Relaxed structures from a DFT study of interstitial H at the Lomer edge dislocation in Si (Fd-3m)

They can include metastable forms and reference structures, such as a clean host or a free molecule. Learned potentials proposed many of the starting structures, and made any amorphous part.

The defect in the dipole's cell (HSi560, charge +1), relaxed in r2SCAN:
561
Lattice="19.118 -19.3038 -1.9265 19.1181 19.3038 1.9234 0 0 15.3992" pbc="T T T"
Si 19.211 -17.243 -0.002
Si 21.226 -15.862 -0.002
Si 17.412 -15.822 -0.002
Si 15.893 -11.677 -0.002
Si 19.628 -11.736 -0.002
Si 23.466 -11.734 -0.003
Si 12.125 -11.556 -0.001
Si 25.444 -10.372 -0.005
Si 10.192 -10.293 -0.001
Si 14.048 -10.292 -0.002
Si 17.782 -10.316 -0.002
Si 21.55 -10.344 -0.003
Si 8.273 -6.475 -0.001
Si 12.111 -6.473 -0.002
Si 15.818 -6.311 -0.002
Si 19.516 -6.196 -0.003
Si 23.373 -6.175 -0.007
Si 27.305 -6.067 -0.015
Si 31.271 -6.038 0.005
Si 10.191 -5.238 -0.001
Si 6.491 -5.024 -0.002
Si 13.892 -5.023 -0.002
Si 17.567 -4.815 -0.003
Si 21.377 -4.807 -0.005
Si 25.258 -4.747 -0.012
Si 33.345 -4.745 -0.018
Si 29.267 -4.619 -0.048
Si 9.003 -1.245 -0.002
Si 11.383 -1.245 -0.001
Si 5.419 -0.765 -0.002
Si 14.969 -0.764 -0.002
Si 1.558 -0.707 -0.003
Si 18.837 -0.709 -0.003
Si 22.704 -0.666 -0.006
Si 35.936 -0.658 -0.014
Si 26.639 -0.539 -0.018
Si 18.873 -18.583 1.926
Si 17.589 -14.473 1.926
Si 21.399 -14.493 1.923
Si 19.539 -13.099 1.924
Si 23.398 -13.134 1.922
Si 15.83 -12.986 1.925
Si 10.192 -9.013 1.924
Si 14.046 -9.01 1.924
Si 17.777 -8.983 1.924
Si 21.542 -8.956 1.923
Si 25.435 -8.942 1.922
Si 29.305 -8.931 1.922
Si 8.261 -7.748 1.924
Si 12.122 -7.747 1.924
Si 15.888 -7.622 1.924
Si 19.62 -7.561 1.923
Si 23.459 -7.571 1.922
Si 27.362 -7.496 1.922
Si 10.192 -3.994 1.924
Si 6.588 -3.725 1.924
Si 13.798 -3.724 1.924
Si 17.372 -3.461 1.923
Si 21.182 -3.443 1.923
Si 25.076 -3.369 1.922
Si 33.583 -3.384 1.923
Si 28.955 -3.301 1.922
Si 8.506 -2.477 1.924
Si 11.879 -2.477 1.924
H 30.367 -2.333 1.922
Si 4.997 -2.097 1.924
Si 15.39 -2.096 1.923
Si 19.177 -2.051 1.923
Si 23.009 -2.017 1.923
Si 35.637 -2 1.922
Si 26.924 -1.888 1.923
Si 31.984 -1.69 1.922
Si 7.942 1.896 1.924
Si 12.445 1.896 1.924
Si 3.946 2.023 1.924
Si 16.445 2.023 1.923
Si 20.301 2.056 1.923
Si 24.098 2.101 1.923
Si 34.547 2.13 1.922
Si 27.629 2.472 1.922
Si 31.013 2.491 1.923
Si 10.194 3.112 1.924
Si 6.049 3.345 1.924
Si 14.339 3.344 1.924
Si 18.285 3.439 1.924
Si 22.111 3.462 1.923
Si 25.703 3.716 1.923
Si 32.934 3.736 1.922
Si 29.313 3.994 1.923
Si 8.255 7.483 1.923
Si 12.129 7.484 1.924
Si 16.036 7.571 1.924
Si 19.879 7.562 1.924
Si 23.613 7.62 1.923
Si 27.379 7.745 1.923
Si 10.191 8.926 1.922
Si 14.055 8.935 1.923
Si 17.955 8.956 1.924
Si 21.724 8.982 1.923
Si 25.455 9.008 1.923
Si 23.683 12.991 1.922
Si 16.118 13.13 1.921
Si 19.982 13.106 1.923
Si 18.12 14.497 1.921
Si 21.933 14.486 1.922
Si 21.225 -15.862 3.849
Si 19.628 -11.735 3.85
Si 23.465 -11.734 3.848
Si 12.124 -11.556 3.849
Si 25.444 -10.372 3.849
Si 10.192 -10.293 3.849
Si 14.047 -10.292 3.849
Si 17.781 -10.316 3.849
Si 21.549 -10.344 3.848
Si 8.273 -6.475 3.849
Si 12.111 -6.473 3.849
Si 15.818 -6.311 3.849
Si 19.516 -6.196 3.849
Si 31.271 -6.038 3.84
Si 10.191 -5.238 3.849
Si 6.491 -5.024 3.85
Si 13.892 -5.023 3.849
Si 17.567 -4.815 3.849
Si 21.377 -4.807 3.85
Si 9.003 -1.245 3.849
Si 11.383 -1.245 3.85
Si 14.969 -0.764 3.849
Si 18.837 -0.709 3.85
Si 7.55 0.547 3.849
Si 12.837 0.547 3.849
Si 16.776 0.67 3.849
Si 20.644 0.714 3.849
Si 28.123 1.232 3.843
Si 30.513 1.258 3.843
Si 10.193 4.573 3.849
Si 6.171 4.742 3.849
Si 14.216 4.742 3.849
Si 18.108 4.809 3.849
Si 21.925 4.817 3.849
Si 25.609 5.019 3.847
Si 33.021 5.031 3.85
Si 29.313 5.239 3.848
Si 8.232 6.037 3.849
Si 12.154 6.037 3.849
Si 16.107 6.169 3.849
Si 19.973 6.195 3.849
Si 23.68 6.307 3.847
Si 27.39 6.471 3.847
Si 31.233 6.474 3.847
Si 17.958 10.346 3.849
Si 21.725 10.318 3.848
Si 25.456 10.291 3.848
Si 14.059 10.368 3.849
Si 16.039 11.732 3.849
Si 19.881 11.74 3.848
Si 23.614 11.679 3.848
Si 12.126 11.813 3.849
Si 22.135 15.84 3.848
Si 18.334 15.861 3.848
Si 20.335 17.256 3.848
Si 19.211 -17.242 3.853
Si 17.413 -15.822 3.856
Si 15.893 -11.676 3.85
Si 23.373 -6.175 3.851
Si 27.305 -6.066 3.86
Si 25.258 -4.747 3.856
Si 33.345 -4.745 3.863
Si 29.267 -4.619 3.893
Si 5.419 -0.765 3.85
Si 1.558 -0.707 3.852
Si 22.704 -0.666 3.852
Si 35.936 -0.659 3.858
Si 26.639 -0.539 3.863
Si 32.048 -0.463 3.92
Si 3.615 0.672 3.85
Si 24.51 0.77 3.851
Si 34.167 0.818 3.867
Si 18.859 -18.589 5.774
Si 17.588 -14.473 5.78
Si 21.399 -14.493 5.774
Si 19.538 -13.099 5.776
Si 23.398 -13.134 5.774
Si 15.827 -12.989 5.775
Si 10.192 -9.013 5.774
Si 14.045 -9.009 5.774
Si 17.777 -8.982 5.774
Si 21.543 -8.955 5.774
Si 25.435 -8.942 5.777
Si 29.309 -8.927 5.772
Si 8.26 -7.748 5.774
Si 12.122 -7.747 5.774
Si 15.888 -7.622 5.774
Si 19.62 -7.561 5.774
Si 23.459 -7.572 5.776
Si 27.36 -7.499 5.787
Si 10.192 -3.993 5.774
Si 6.585 -3.724 5.774
Si 13.801 -3.722 5.774
Si 17.38 -3.459 5.773
Si 21.203 -3.436 5.774
Si 25.146 -3.343 5.776
Si 33.479 -3.339 5.779
Si 29.301 -3.097 5.774
Si 8.504 -2.477 5.774
Si 11.88 -2.478 5.774
Si 4.991 -2.098 5.775
Si 15.395 -2.096 5.773
Si 19.188 -2.052 5.774
Si 23.042 -2.02 5.775
Si 35.585 -2.017 5.776
Si 27.04 -1.895 5.778
Si 31.585 -1.896 5.777
Si 7.942 1.896 5.774
Si 12.445 1.896 5.774
Si 3.946 2.024 5.776
Si 16.445 2.023 5.774
Si 20.301 2.056 5.774
Si 24.097 2.101 5.777
Si 34.55 2.132 5.796
Si 27.625 2.471 5.768
Si 31.005 2.484 5.776
Si 10.194 3.112 5.774
Si 6.049 3.345 5.774
Si 14.339 3.344 5.774
Si 18.285 3.439 5.774
Si 22.111 3.462 5.774
Si 25.702 3.717 5.771
Si 32.928 3.729 5.774
Si 29.31 3.992 5.771
Si 8.255 7.483 5.774
Si 12.129 7.484 5.774
Si 16.036 7.571 5.774
Si 19.879 7.562 5.773
Si 23.613 7.62 5.772
Si 27.379 7.744 5.773
Si 10.191 8.926 5.775
Si 14.055 8.935 5.775
Si 17.955 8.956 5.774
Si 21.724 8.982 5.773
Si 25.456 9.007 5.773
Si 23.683 12.991 5.773
Si 16.118 13.13 5.777
Si 19.982 13.106 5.774
Si 18.12 14.497 5.776
Si 21.933 14.486 5.774
Si 19.205 -17.245 7.698
Si 21.221 -15.865 7.697
Si 17.397 -15.837 7.698
Si 15.891 -11.677 7.699
Si 19.63 -11.733 7.698
Si 23.466 -11.733 7.699
Si 12.122 -11.556 7.698
Si 25.445 -10.372 7.701
Si 10.191 -10.293 7.699
Si 14.046 -10.293 7.699
Si 17.781 -10.317 7.699
Si 21.551 -10.343 7.698
Si 8.272 -6.474 7.699
Si 12.111 -6.472 7.699
Si 15.82 -6.31 7.699
Si 19.523 -6.194 7.698
Si 23.388 -6.167 7.698
Si 27.344 -6.031 7.697
Si 31.275 -6.03 7.697
Si 10.191 -5.238 7.699
Si 6.491 -5.024 7.699
Si 13.893 -5.023 7.699
Si 17.571 -4.815 7.698
Si 21.386 -4.806 7.698
Si 25.279 -4.741 7.699
Si 33.342 -4.741 7.7
Si 29.312 -4.568 7.698
Si 9.002 -1.245 7.699
Si 11.383 -1.245 7.699
Si 5.415 -0.765 7.699
Si 14.971 -0.764 7.698
Si 1.547 -0.708 7.7
Si 18.84 -0.709 7.699
Si 22.713 -0.666 7.699
Si 35.914 -0.662 7.699
Si 26.657 -0.542 7.701
Si 31.967 -0.538 7.7
Si 7.548 0.546 7.699
Si 12.838 0.546 7.699
Si 3.61 0.669 7.699
Si 16.778 0.67 7.698
Si 20.649 0.712 7.698
Si 24.521 0.765 7.699
Si 34.108 0.772 7.698
Si 28.121 1.242 7.696
Si 30.504 1.245 7.697
Si 10.194 4.573 7.699
Si 6.171 4.742 7.699
Si 14.216 4.742 7.699
Si 18.108 4.809 7.699
Si 21.925 4.817 7.699
Si 25.608 5.019 7.696
Si 33.017 5.029 7.699
Si 29.311 5.236 7.698
Si 8.232 6.036 7.7
Si 12.154 6.037 7.699
Si 16.107 6.169 7.699
Si 19.973 6.196 7.699
Si 23.68 6.307 7.697
Si 27.39 6.469 7.698
Si 31.231 6.473 7.697
Si 17.958 10.345 7.699
Si 21.726 10.317 7.698
Si 25.456 10.291 7.698
Si 14.057 10.372 7.698
Si 16.04 11.731 7.702
Si 19.881 11.739 7.699
Si 23.614 11.679 7.698
Si 12.128 11.824 7.7
Si 22.124 15.842 7.699
Si 18.303 15.867 7.7
Si 20.318 17.252 7.699
Si 18.859 -18.589 9.622
Si 17.588 -14.473 9.615
Si 21.398 -14.494 9.621
Si 19.538 -13.1 9.619
Si 23.397 -13.136 9.621
Si 15.827 -12.99 9.622
Si 10.192 -9.013 9.624
Si 14.046 -9.009 9.623
Si 17.779 -8.981 9.623
Si 21.547 -8.953 9.622
Si 25.445 -8.932 9.622
Si 29.311 -8.923 9.622
Si 8.26 -7.748 9.624
Si 12.122 -7.747 9.623
Si 15.889 -7.622 9.623
Si 19.623 -7.56 9.622
Si 23.465 -7.568 9.622
Si 27.374 -7.48 9.622
Si 10.192 -3.993 9.624
Si 6.584 -3.723 9.624
Si 13.801 -3.722 9.623
Si 17.382 -3.459 9.622
Si 21.207 -3.435 9.622
Si 25.154 -3.341 9.622
Si 33.469 -3.339 9.622
Si 29.31 -3.103 9.622
Si 8.504 -2.477 9.623
Si 11.88 -2.478 9.624
Si 4.989 -2.099 9.624
Si 15.396 -2.097 9.623
Si 19.191 -2.052 9.623
Si 23.048 -2.02 9.622
Si 35.576 -2.018 9.621
Si 27.051 -1.895 9.622
Si 31.572 -1.894 9.622
Si 7.941 1.896 9.623
Si 12.446 1.896 9.623
Si 3.943 2.023 9.624
Si 16.445 2.023 9.623
Si 20.302 2.055 9.623
Si 24.1 2.099 9.623
Si 34.527 2.106 9.621
Si 27.623 2.476 9.621
Si 31.004 2.478 9.622
Si 10.193 3.112 9.624
Si 6.047 3.344 9.623
Si 14.34 3.344 9.624
Si 18.285 3.438 9.623
Si 22.112 3.46 9.623
Si 25.7 3.719 9.622
Si 32.925 3.724 9.622
Si 29.312 3.989 9.622
Si 8.257 7.485 9.624
Si 12.13 7.485 9.624
Si 16.035 7.572 9.623
Si 19.879 7.562 9.623
Si 23.613 7.619 9.623
Si 27.379 7.744 9.623
Si 10.193 8.928 9.625
Si 14.055 8.937 9.624
Si 17.955 8.955 9.624
Si 21.724 8.981 9.623
Si 25.456 9.007 9.623
Si 23.682 12.991 9.623
Si 16.116 13.136 9.625
Si 19.98 13.107 9.624
Si 18.117 14.497 9.624
Si 21.931 14.486 9.623
Si 19.211 -17.242 11.543
Si 21.225 -15.863 11.546
Si 17.413 -15.822 11.539
Si 15.893 -11.676 11.546
Si 19.628 -11.736 11.545
Si 23.466 -11.734 11.544
Si 12.124 -11.556 11.547
Si 25.445 -10.373 11.542
Si 10.192 -10.293 11.548
Si 14.047 -10.293 11.547
Si 17.782 -10.317 11.546
Si 21.55 -10.344 11.545
Si 8.272 -6.474 11.549
Si 12.111 -6.472 11.548
Si 15.821 -6.31 11.548
Si 19.523 -6.194 11.547
Si 23.388 -6.167 11.546
Si 27.345 -6.032 11.546
Si 31.275 -6.03 11.547
Si 10.191 -5.238 11.548
Si 6.49 -5.024 11.548
Si 13.894 -5.023 11.548
Si 17.571 -4.815 11.547
Si 21.386 -4.806 11.546
Si 25.28 -4.741 11.544
Si 33.342 -4.741 11.544
Si 29.312 -4.568 11.546
Si 9.002 -1.245 11.548
Si 11.383 -1.245 11.548
Si 5.415 -0.766 11.548
Si 14.971 -0.764 11.547
Si 1.548 -0.708 11.548
Si 18.841 -0.709 11.547
Si 22.713 -0.666 11.546
Si 35.914 -0.662 11.543
Si 26.657 -0.542 11.544
Si 31.968 -0.538 11.543
Si 7.548 0.546 11.548
Si 12.838 0.546 11.548
Si 3.61 0.669 11.549
Si 16.778 0.67 11.547
Si 20.649 0.712 11.547
Si 24.521 0.766 11.547
Si 34.108 0.772 11.544
Si 28.121 1.242 11.547
Si 30.504 1.245 11.548
Si 10.194 4.573 11.548
Si 6.172 4.742 11.548
Si 14.216 4.742 11.548
Si 18.108 4.809 11.548
Si 21.925 4.817 11.547
Si 25.608 5.019 11.549
Si 33.017 5.028 11.544
Si 29.311 5.236 11.547
Si 8.233 6.037 11.548
Si 12.155 6.037 11.548
Si 16.106 6.17 11.548
Si 19.973 6.195 11.548
Si 23.68 6.307 11.548
Si 27.39 6.469 11.547
Si 31.231 6.472 11.546
Si 17.957 10.346 11.548
Si 21.725 10.317 11.547
Si 25.456 10.291 11.547
Si 14.057 10.373 11.548
Si 16.04 11.733 11.549
Si 19.881 11.739 11.548
Si 23.613 11.679 11.547
Si 12.13 11.824 11.549
Si 22.121 15.843 11.548
Si 18.297 15.869 11.548
Si 20.314 17.251 11.548
Si 34.55 2.132 13.447
Si 18.873 -18.584 13.47
Si 17.589 -14.473 13.469
Si 21.399 -14.493 13.471
Si 19.539 -13.099 13.47
Si 23.398 -13.134 13.47
Si 15.83 -12.986 13.471
Si 10.192 -9.013 13.473
Si 14.046 -9.009 13.472
Si 17.778 -8.983 13.472
Si 21.543 -8.957 13.47
Si 25.435 -8.943 13.467
Si 29.309 -8.927 13.471
Si 8.261 -7.749 13.473
Si 12.122 -7.747 13.473
Si 15.889 -7.622 13.472
Si 19.62 -7.561 13.471
Si 23.459 -7.573 13.467
Si 27.36 -7.499 13.457
Si 10.192 -3.993 13.473
Si 6.584 -3.724 13.473
Si 13.801 -3.722 13.473
Si 17.38 -3.459 13.472
Si 21.203 -3.436 13.47
Si 25.146 -3.343 13.467
Si 33.479 -3.339 13.466
Si 29.301 -3.097 13.471
Si 8.505 -2.477 13.473
Si 11.88 -2.478 13.473
Si 4.991 -2.098 13.473
Si 15.395 -2.096 13.472
Si 19.188 -2.052 13.472
Si 23.042 -2.02 13.47
Si 35.585 -2.017 13.467
Si 27.04 -1.895 13.467
Si 31.585 -1.896 13.467
Si 7.943 1.896 13.473
Si 12.446 1.896 13.473
Si 3.946 2.023 13.472
Si 16.445 2.023 13.472
Si 20.301 2.056 13.471
Si 24.097 2.101 13.469
Si 27.625 2.471 13.475
Si 31.005 2.484 13.469
Si 10.194 3.112 13.473
Si 6.049 3.345 13.472
Si 14.339 3.344 13.473
Si 18.285 3.439 13.472
Si 22.111 3.462 13.472
Si 25.702 3.717 13.474
Si 32.928 3.729 13.47
Si 29.31 3.991 13.473
Si 8.257 7.484 13.473
Si 12.13 7.485 13.473
Si 16.035 7.572 13.474
Si 19.879 7.562 13.473
Si 23.613 7.62 13.473
Si 27.38 7.745 13.472
Si 10.193 8.928 13.472
Si 14.055 8.937 13.473
Si 17.955 8.955 13.473
Si 21.724 8.982 13.472
Si 25.456 9.007 13.472
Si 23.682 12.991 13.472
Si 16.116 13.136 13.473
Si 19.98 13.107 13.472
Si 18.117 14.497 13.472
Si 21.931 14.486 13.472
Si 32.048 -0.463 15.323
Si 7.55 0.547 15.398
Si 12.837 0.547 15.398
Si 3.615 0.671 15.398
Si 16.776 0.67 15.397
Si 20.644 0.714 15.396
Si 24.51 0.77 15.395
Si 34.167 0.818 15.376
Si 28.123 1.232 15.4
Si 30.512 1.258 15.402
Si 10.194 4.573 15.398
Si 6.172 4.742 15.397
Si 14.216 4.742 15.398
Si 18.108 4.809 15.398
Si 21.925 4.817 15.397
Si 25.609 5.02 15.398
Si 33.021 5.031 15.394
Si 29.313 5.239 15.397
Si 8.232 6.037 15.397
Si 12.154 6.037 15.398
Si 16.107 6.169 15.398
Si 19.973 6.196 15.398
Si 23.68 6.307 15.398
Si 27.39 6.471 15.397
Si 31.233 6.474 15.396
Si 17.958 10.345 15.397
Si 21.725 10.317 15.397
Si 25.457 10.291 15.397
Si 14.057 10.372 15.399
Si 16.04 11.731 15.395
Si 19.881 11.739 15.397
Si 23.614 11.679 15.397
Si 12.128 11.824 15.397
Si 22.124 15.842 15.397
Si 18.303 15.867 15.396
Si 20.318 17.252 15.396
